Relaxed structures: Cu3Au(111) on Al-ended Nb2AlC(0001) (211 MAX structure)

The metal film is strained to fit the substrate, and the learned potential PET-MAD placed it. DFT then relaxed the substrate's upper half and the film's two nearest planes, with the rest of the film rigid.

The substrate's slab alone (34 Al, 34 C and 68 Nb atoms), relaxed in r2SCAN+rVV10:
136
Lattice="-4.6484 -2.6838 0 10.8464 -24.154 0 0 0 31.351" pbc="T T F"
Nb 6.199 -25.047 5.5
Nb 4.65 -22.363 5.5
Nb 7.749 -22.363 5.5
Nb 3.1 -19.679 5.5
Nb 6.199 -19.679 5.5
Nb 4.65 -16.996 5.5
Nb 3.1 -14.312 5.5
Nb 6.199 -14.312 5.5
Nb 1.551 -11.628 5.5
Nb 4.65 -11.628 5.5
Nb 0.001 -8.944 5.5
Nb 3.1 -8.944 5.5
Nb -1.548 -6.26 5.5
Nb 1.551 -6.26 5.5
Nb -3.098 -3.577 5.5
Nb 0.001 -3.577 5.5
Nb -1.548 -0.893 5.5
C 7.748 -24.152 6.677
C 6.199 -21.468 6.677
C 9.298 -21.468 6.677
C 4.649 -18.785 6.677
C 7.748 -18.785 6.677
C 3.1 -16.101 6.677
C 6.199 -16.101 6.677
C 1.55 -13.417 6.677
C 4.649 -13.417 6.677
C 0.001 -10.733 6.677
C 3.1 -10.733 6.677
C -1.548 -8.05 6.677
C 1.55 -8.05 6.677
C -3.098 -5.366 6.677
C 0.001 -5.366 6.677
C -4.647 -2.682 6.677
C -1.549 -2.682 6.677
Nb 6.198 -23.258 7.939
Nb 9.297 -23.258 7.939
Nb 4.649 -20.574 7.939
Nb 7.748 -20.574 7.939
Nb 3.099 -17.89 7.939
Nb 6.198 -17.89 7.939
Nb 1.55 -15.206 7.939
Nb 4.649 -15.206 7.939
Nb 0 -12.522 7.939
Nb 3.099 -12.523 7.939
Nb 1.55 -9.839 7.939
Nb 0 -7.155 7.939
Nb 3.099 -7.155 7.939
Nb -1.549 -4.471 7.939
Nb 1.55 -4.471 7.939
Nb -3.099 -1.787 7.939
Nb 0 -1.787 7.939
Al 6.198 -25.049 10.19
Al 4.648 -22.365 10.19
Al 7.747 -22.365 10.19
Al 3.099 -19.681 10.19
Al 6.198 -19.681 10.19
Al 4.648 -16.997 10.19
Al 3.099 -14.313 10.19
Al 6.198 -14.313 10.19
Al 1.55 -11.63 10.19
Al 4.648 -11.63 10.19
Al 0 -8.946 10.19
Al 3.099 -8.946 10.19
Al -1.55 -6.262 10.19
Al 1.549 -6.262 10.19
Al -3.099 -3.578 10.19
Al 0 -3.578 10.19
Al -1.549 -0.895 10.19
Nb 6.2 -23.259 12.413
Nb 9.297 -23.256 12.414
Nb 4.651 -20.572 12.413
Nb 7.745 -20.574 12.413
Nb 3.098 -17.889 12.413
Nb 6.198 -17.892 12.413
Nb 1.549 -15.207 12.414
Nb 4.65 -15.205 12.414
Nb 0.002 -12.522 12.415
Nb 3.099 -12.522 12.414
Nb 1.55 -9.839 12.414
Nb 0.002 -7.154 12.414
Nb 3.099 -7.155 12.415
Nb -1.549 -4.469 12.414
Nb 1.55 -4.473 12.412
Nb -3.1 -1.788 12.414
Nb 0.003 -1.786 12.414
C 7.742 -24.152 13.66
C 6.202 -21.466 13.659
C 9.297 -21.476 13.66
C 4.651 -18.787 13.662
C 7.741 -18.789 13.656
C 3.096 -16.104 13.657
C 6.2 -16.103 13.659
C 1.551 -13.42 13.662
C 4.65 -13.418 13.663
C 0.001 -10.735 13.662
C 3.098 -10.735 13.659
C -1.55 -8.054 13.659
C 1.55 -8.049 13.662
C -3.1 -5.363 13.659
C 0.003 -5.369 13.659
C -4.643 -2.681 13.66
C -1.55 -2.688 13.658
Nb 6.196 -25.057 14.922
Nb 4.649 -22.367 14.887
Nb 7.743 -22.365 14.918
Nb 3.1 -19.688 14.903
Nb 6.196 -19.684 14.931
Nb 4.646 -16.997 14.906
Nb 3.1 -14.323 14.909
Nb 6.199 -14.317 14.916
Nb 1.551 -11.633 14.914
Nb 4.645 -11.627 14.911
Nb 3.096 -8.951 14.91
Nb 0 -8.947 14.91
Nb -1.553 -6.263 14.899
Nb 1.55 -6.265 14.921
Nb -3.099 -3.578 14.929
Nb 0.002 -3.584 14.909
Nb -1.55 -0.896 14.889
Al 7.799 -25.908 17.127
Al 6.162 -23.259 17.107
Al 9.257 -23.296 17.118
Al 4.634 -20.616 17.122
Al 7.798 -20.538 17.122
Al 3.124 -17.933 17.108
Al 6.182 -17.86 17.115
Al 1.509 -15.205 17.11
Al 4.678 -15.19 17.132
Al 3.119 -12.57 17.112
Al 0.01 -12.481 17.126
Al 1.531 -9.859 17.119
Al 3.131 -7.165 17.115
Al -0.034 -7.136 17.113
Al -1.535 -4.485 17.116
Al 1.559 -4.47 17.127
Al -0.037 -1.799 17.107

The substrate's slab alone (34 Al, 34 C and 68 Nb atoms), relaxed in r2SCAN+rVV10:
136
Lattice="-4.6484 -2.6838 0 10.8464 -24.154 0 0 0 31.351" pbc="T T F"
Nb 6.199 -25.047 5.5
Nb 4.65 -22.363 5.5
Nb 7.749 -22.363 5.5
Nb 3.1 -19.679 5.5
Nb 6.199 -19.679 5.5
Nb 4.65 -16.996 5.5
Nb 3.1 -14.312 5.5
Nb 6.199 -14.312 5.5
Nb 1.551 -11.628 5.5
Nb 4.65 -11.628 5.5
Nb 0.001 -8.944 5.5
Nb 3.1 -8.944 5.5
Nb -1.548 -6.26 5.5
Nb 1.551 -6.26 5.5
Nb -3.098 -3.577 5.5
Nb 0.001 -3.577 5.5
Nb -1.548 -0.893 5.5
C 7.748 -24.152 6.677
C 6.199 -21.468 6.677
C 9.298 -21.468 6.677
C 4.649 -18.785 6.677
C 7.748 -18.785 6.677
C 3.1 -16.101 6.677
C 6.199 -16.101 6.677
C 1.55 -13.417 6.677
C 4.649 -13.417 6.677
C 0.001 -10.733 6.677
C 3.1 -10.733 6.677
C -1.548 -8.05 6.677
C 1.55 -8.05 6.677
C -3.098 -5.366 6.677
C 0.001 -5.366 6.677
C -4.647 -2.682 6.677
C -1.549 -2.682 6.677
Nb 6.198 -23.258 7.939
Nb 9.297 -23.258 7.939
Nb 4.649 -20.574 7.939
Nb 7.748 -20.574 7.939
Nb 3.099 -17.89 7.939
Nb 6.198 -17.89 7.939
Nb 1.55 -15.206 7.939
Nb 4.649 -15.206 7.939
Nb 0 -12.522 7.939
Nb 3.099 -12.523 7.939
Nb 1.55 -9.839 7.939
Nb 0 -7.155 7.939
Nb 3.099 -7.155 7.939
Nb -1.549 -4.471 7.939
Nb 1.55 -4.471 7.939
Nb -3.099 -1.787 7.939
Nb 0 -1.787 7.939
Al 6.198 -25.049 10.19
Al 4.648 -22.365 10.19
Al 7.747 -22.365 10.19
Al 3.099 -19.681 10.19
Al 6.198 -19.681 10.19
Al 4.648 -16.997 10.19
Al 3.099 -14.313 10.19
Al 6.198 -14.313 10.19
Al 1.55 -11.63 10.19
Al 4.648 -11.63 10.19
Al 0 -8.946 10.19
Al 3.099 -8.946 10.19
Al -1.55 -6.262 10.19
Al 1.549 -6.262 10.19
Al -3.099 -3.578 10.19
Al 0 -3.578 10.19
Al -1.549 -0.895 10.19
Nb 6.198 -23.259 12.423
Nb 9.297 -23.259 12.423
Nb 4.649 -20.576 12.423
Nb 7.747 -20.576 12.423
Nb 3.099 -17.892 12.423
Nb 6.198 -17.892 12.423
Nb 1.55 -15.208 12.423
Nb 4.649 -15.208 12.423
Nb 0 -12.524 12.423
Nb 3.099 -12.524 12.423
Nb 1.55 -9.841 12.423
Nb 0 -7.157 12.423
Nb 3.099 -7.157 12.423
Nb -1.55 -4.473 12.423
Nb 1.549 -4.473 12.423
Nb -3.099 -1.789 12.423
Nb 0 -1.789 12.423
C 7.748 -24.154 13.669
C 6.199 -21.471 13.669
C 9.298 -21.471 13.669
C 4.649 -18.787 13.669
C 7.748 -18.787 13.669
C 3.1 -16.103 13.669
C 6.199 -16.103 13.669
C 1.551 -13.419 13.669
C 4.649 -13.419 13.669
C 0.001 -10.736 13.669
C 3.1 -10.736 13.669
C -1.548 -8.052 13.669
C 1.551 -8.052 13.669
C -3.098 -5.368 13.669
C 0.001 -5.368 13.669
C -4.647 -2.684 13.669
C -1.548 -2.684 13.669
Nb 6.2 -25.05 14.922
Nb 4.651 -22.366 14.922
Nb 7.75 -22.366 14.922
Nb 3.102 -19.682 14.922
Nb 6.2 -19.682 14.922
Nb 4.651 -16.998 14.922
Nb 3.102 -14.315 14.922
Nb 6.2 -14.315 14.922
Nb 1.552 -11.631 14.922
Nb 4.651 -11.631 14.922
Nb 0.003 -8.947 14.922
Nb 3.102 -8.947 14.922
Nb -1.547 -6.263 14.922
Nb 1.552 -6.263 14.922
Nb -3.096 -3.58 14.922
Nb 0.003 -3.58 14.922
Nb -1.547 -0.896 14.922
Al 6.198 -23.26 17.129
Al 9.297 -23.26 17.129
Al 4.649 -20.576 17.129
Al 7.748 -20.576 17.129
Al 3.099 -17.892 17.129
Al 6.198 -17.892 17.129
Al 1.55 -15.208 17.129
Al 4.649 -15.208 17.129
Al 0 -12.524 17.129
Al 3.099 -12.524 17.129
Al 1.55 -9.841 17.129
Al 0 -7.157 17.129
Al 3.099 -7.157 17.129
Al -1.549 -4.473 17.129
Al 1.55 -4.473 17.129
Al -3.099 -1.789 17.129
Al 0 -1.789 17.129

The strained film alone (24 Au and 72 Cu atoms), relaxed in r2SCAN+rVV10:
96
Lattice="-4.6484 -2.6838 0 10.8464 -24.154 0 0 0 31.351" pbc="T T F"
Au 7.247 -23.886 19.385
Au 6.989 -18.966 19.385
Au 2.082 -16.73 19.385
Au 1.824 -11.809 19.385
Au 1.566 -6.889 19.385
Au -3.341 -4.653 19.385
Cu 4.785 -22.784 19.475
Cu 9.553 -22.523 19.475
Cu 7.236 -21.421 19.466
Cu 4.647 -20.287 19.475
Cu 4.526 -17.864 19.475
Cu 6.978 -16.5 19.466
Cu 4.388 -15.367 19.475
Cu 2.072 -14.264 19.466
Cu 4.268 -12.944 19.475
Cu -0.639 -10.707 19.475
Cu 4.13 -10.446 19.475
Cu 1.813 -9.344 19.466
Cu -0.777 -8.21 19.475
Cu -0.897 -5.787 19.475
Cu 1.555 -4.423 19.466
Cu -1.035 -3.29 19.475
Cu -3.352 -2.187 19.466
Cu -1.155 -0.866 19.475
Cu 8.226 -25.052 21.579
Cu 5.785 -23.94 21.58
Au 10.56 -23.716 21.582
Cu 8.096 -22.605 21.585
Au 5.653 -21.48 21.582
Cu 7.968 -20.132 21.579
Cu 5.526 -19.019 21.58
Cu 3.061 -17.895 21.579
Cu 7.838 -17.685 21.585
Au 5.395 -16.559 21.582
Cu 2.931 -15.449 21.585
Cu 5.268 -14.099 21.58
Cu 2.803 -12.975 21.579
Cu 0.361 -11.863 21.58
Au 5.137 -11.639 21.582
Cu 2.673 -10.528 21.585
Au 0.23 -9.402 21.582
Cu 2.544 -8.055 21.579
Cu 0.103 -6.942 21.58
Cu -2.362 -5.818 21.579
Cu 2.415 -5.608 21.585
Au -0.028 -4.482 21.582
Cu -2.492 -3.372 21.585
Cu -0.155 -2.022 21.58
Cu 6.735 -25.1 23.716
Cu 9.059 -23.758 23.716
Cu 6.606 -22.64 23.716
Cu 4.152 -21.522 23.716
Au 8.93 -21.298 23.716
Cu 6.476 -20.18 23.716
Au 4.023 -19.062 23.716
Cu 6.347 -17.72 23.716
Cu 3.894 -16.601 23.716
Cu 1.441 -15.483 23.716
Cu 6.218 -15.26 23.716
Au 3.765 -14.141 23.716
Cu 1.311 -13.023 23.716
Cu 3.636 -11.681 23.716
Cu 1.182 -10.563 23.716
Cu -1.271 -9.445 23.716
Au 3.507 -9.221 23.716
Cu 1.053 -8.103 23.716
Au -1.4 -6.985 23.716
Cu 0.924 -5.643 23.716
Cu -1.529 -4.524 23.716
Cu -3.983 -3.406 23.716
Cu 0.795 -3.183 23.716
Au -1.658 -2.064 23.716
Au 7.466 -23.833 25.862
Cu 5.013 -22.714 25.862
Cu 9.791 -22.491 25.862
Cu 7.337 -21.373 25.862
Cu 4.884 -20.254 25.862
Au 7.208 -18.913 25.862
Cu 4.755 -17.794 25.862
Au 2.301 -16.676 25.862
Cu 7.079 -16.452 25.862
Cu 4.626 -15.334 25.862
Cu 2.172 -14.216 25.862
Cu 4.497 -12.874 25.862
Au 2.043 -11.756 25.862
Cu -0.41 -10.637 25.862
Cu 4.367 -10.414 25.862
Cu 1.914 -9.296 25.862
Cu -0.539 -8.177 25.862
Au 1.785 -6.835 25.862
Cu -0.668 -5.717 25.862
Au -3.122 -4.599 25.862
Cu 1.656 -4.375 25.862
Cu -0.798 -3.257 25.862
Cu -3.251 -2.139 25.862
Cu -0.927 -0.797 25.862
